Relaxed structures: Im-3m Mo(110) on I4/mmm MoSi2(110)

10 cells of Mo(110) on 4 of MoSi2(110), with [1-10] along [1-11]; the film is strained by +1.4% and −0.5% in the plane and −0.3% along its normal. The learned potential PET-MAD placed the film on the substrate, for up to three pairs of terminations. DFT then relaxed up to 6 Å on each side of the interface, with the rest of the substrate held and the rest of the film rigid, and the same atoms of each slab alone.

The interface (Mo84Si48), relaxed in r2SCAN+rVV10:
132
Lattice="4.5156 0 0 0.0275 15.6585 0 0 0 38.4" pbc="T T F"
Si 3.409 0.65 6.981
Si 3.377 3.279 6.984
Si 1.158 4.564 6.981
Si 1.126 7.193 6.984
Si 3.423 8.479 6.981
Si 3.39 11.108 6.984
Si 1.172 12.394 6.981
Si 1.139 15.022 6.984
Mo 1.136 1.962 7.066
Mo 3.401 5.877 7.066
Mo 1.15 9.791 7.066
Mo 3.415 13.706 7.066
Si 2.251 1.311 9.21
Si 0.015 2.605 9.21
Si 4.516 5.226 9.21
Si 2.28 6.52 9.21
Si 2.265 9.14 9.21
Si 0.029 10.435 9.21
Si 4.529 13.055 9.21
Si 2.294 14.349 9.21
Mo 0.001 0.001 9.252
Mo 2.266 3.915 9.252
Mo 0.015 7.83 9.252
Mo 2.28 11.745 9.252
Si 3.398 0.646 11.476
Mo 1.132 1.957 11.476
Si 3.382 3.268 11.476
Si 1.147 4.561 11.476
Mo 3.397 5.872 11.476
Si 1.131 7.183 11.476
Si 3.412 8.476 11.476
Mo 1.146 9.787 11.476
Si 3.396 11.098 11.476
Si 1.161 12.39 11.476
Mo 3.411 13.701 11.476
Si 1.145 15.012 11.476
Mo 0.001 -0.001 13.732
Si 2.256 1.311 13.734
Si 0.024 2.603 13.734
Mo 2.274 3.911 13.726
Si 4.523 5.228 13.729
Si 2.284 6.519 13.736
Mo 0.015 7.829 13.723
Si 2.261 9.138 13.736
Si 0.023 10.429 13.73
Mo 2.271 11.746 13.726
Si 4.521 13.055 13.733
Si 2.289 14.347 13.735
Si 3.4 0.646 16.008
Mo 1.146 1.951 15.99
Si 3.423 3.268 15.985
Si 1.168 4.564 15.983
Mo 3.415 5.88 15.976
Si 1.14 7.181 15.995
Si 3.408 8.475 15.995
Mo 1.133 9.776 15.976
Si 3.38 11.092 15.982
Si 1.125 12.388 15.986
Mo 3.402 13.705 15.991
Si 1.148 15.01 16.008
Mo 2.347 3.939 18.143
Mo 2.203 11.715 18.144
Mo 0.018 7.828 18.22
Mo 0.029 15.657 18.219
Si 2.277 1.29 18.28
Si 0.118 2.659 18.273
Si 0.108 5.234 18.273
Si 2.31 6.512 18.274
Si 2.242 9.144 18.271
Si 4.442 10.42 18.271
Si 4.43 12.997 18.275
Si 2.27 14.366 18.282
Mo 3.337 2.309 20.46
Mo 1.097 3.904 20.532
Mo 3.355 5.508 20.495
Mo 1.195 10.135 20.493
Mo 3.455 11.739 20.532
Mo 1.217 13.335 20.462
Mo 1.132 0.782 20.628
Mo 1.139 7.009 20.633
Mo 3.41 8.633 20.631
Mo 3.423 14.86 20.628
Mo 1.123 2.349 22.748
Mo 3.362 3.901 22.735
Mo 1.191 11.742 22.735
Mo 3.431 13.294 22.749
Mo 3.399 0.769 22.767
Mo 1.128 5.471 22.758
Mo 3.403 7.049 22.772
Mo 1.147 8.594 22.772
Mo 3.423 10.172 22.757
Mo 1.156 14.873 22.767
Mo 1.135 0.777 24.965
Mo 3.388 2.345 24.959
Mo 1.125 3.905 24.964
Mo 3.392 5.466 24.964
Mo 1.144 7.037 24.967
Mo 3.407 8.606 24.967
Mo 1.159 10.176 24.964
Mo 3.427 11.737 24.964
Mo 1.165 13.298 24.959
Mo 3.418 14.865 24.965
Mo 3.393 0.775 27.175
Mo 1.137 2.341 27.175
Mo 3.398 3.907 27.175
Mo 1.143 5.473 27.175
Mo 3.404 7.039 27.175
Mo 1.149 8.604 27.175
Mo 3.409 10.17 27.175
Mo 1.154 11.736 27.175
Mo 3.415 13.302 27.175
Mo 1.159 14.868 27.175
Mo 1.135 0.772 29.397
Mo 3.396 2.338 29.397
Mo 1.141 3.904 29.397
Mo 3.402 5.469 29.397
Mo 1.147 7.035 29.397
Mo 3.407 8.601 29.397
Mo 1.152 10.167 29.397
Mo 3.413 11.733 29.397
Mo 1.157 13.299 29.397
Mo 3.418 14.864 29.397
Mo 3.391 0.774 31.5
Mo 1.135 2.34 31.5
Mo 3.396 3.906 31.5
Mo 1.141 5.472 31.5
Mo 3.402 7.038 31.5
Mo 1.147 8.604 31.5
Mo 3.407 10.169 31.5
Mo 1.152 11.735 31.5
Mo 3.413 13.301 31.5
Mo 1.158 14.867 31.5

The strained slab of Im-3m Mo(110) alone (Mo60), relaxed in r2SCAN+rVV10:
60
Lattice="4.5156 0 0 0.0275 15.6585 0 0 0 24" pbc="T T F"
Mo 1.144 7.039 6.55
Mo 1.134 0.776 6.55
Mo 3.396 2.342 6.55
Mo 1.139 3.909 6.551
Mo 3.401 5.476 6.55
Mo 3.408 8.604 6.55
Mo 1.15 10.168 6.55
Mo 3.413 11.735 6.551
Mo 1.156 13.303 6.55
Mo 3.418 14.868 6.55
Mo 3.392 0.777 8.655
Mo 1.136 2.343 8.655
Mo 3.397 3.909 8.655
Mo 1.142 5.474 8.655
Mo 3.402 7.041 8.655
Mo 1.148 8.606 8.655
Mo 3.409 10.173 8.655
Mo 1.153 11.738 8.655
Mo 3.414 13.304 8.655
Mo 1.159 14.87 8.655
Mo 1.135 0.777 10.884
Mo 3.395 2.343 10.884
Mo 1.14 3.908 10.884
Mo 3.4 5.474 10.884
Mo 1.146 7.04 10.885
Mo 3.406 8.606 10.885
Mo 1.152 10.172 10.884
Mo 3.412 11.738 10.884
Mo 1.157 13.304 10.884
Mo 3.417 14.87 10.884
Mo 3.393 0.777 13.102
Mo 1.137 2.343 13.102
Mo 3.398 3.909 13.102
Mo 1.143 5.475 13.102
Mo 3.403 7.041 13.102
Mo 1.148 8.607 13.102
Mo 3.409 10.173 13.102
Mo 1.154 11.739 13.102
Mo 3.414 13.304 13.102
Mo 1.159 14.87 13.102
Mo 1.135 0.774 15.324
Mo 3.396 2.34 15.324
Mo 1.141 3.906 15.324
Mo 3.402 5.472 15.324
Mo 1.146 7.038 15.324
Mo 3.407 8.604 15.324
Mo 1.152 10.169 15.324
Mo 3.413 11.735 15.324
Mo 1.157 13.301 15.324
Mo 3.418 14.867 15.324
Mo 3.391 0.777 17.427
Mo 1.135 2.342 17.427
Mo 3.396 3.908 17.427
Mo 1.141 5.474 17.427
Mo 3.401 7.04 17.427
Mo 1.146 8.606 17.427
Mo 3.407 10.172 17.427
Mo 1.152 11.738 17.427
Mo 3.412 13.303 17.427
Mo 1.157 14.869 17.427
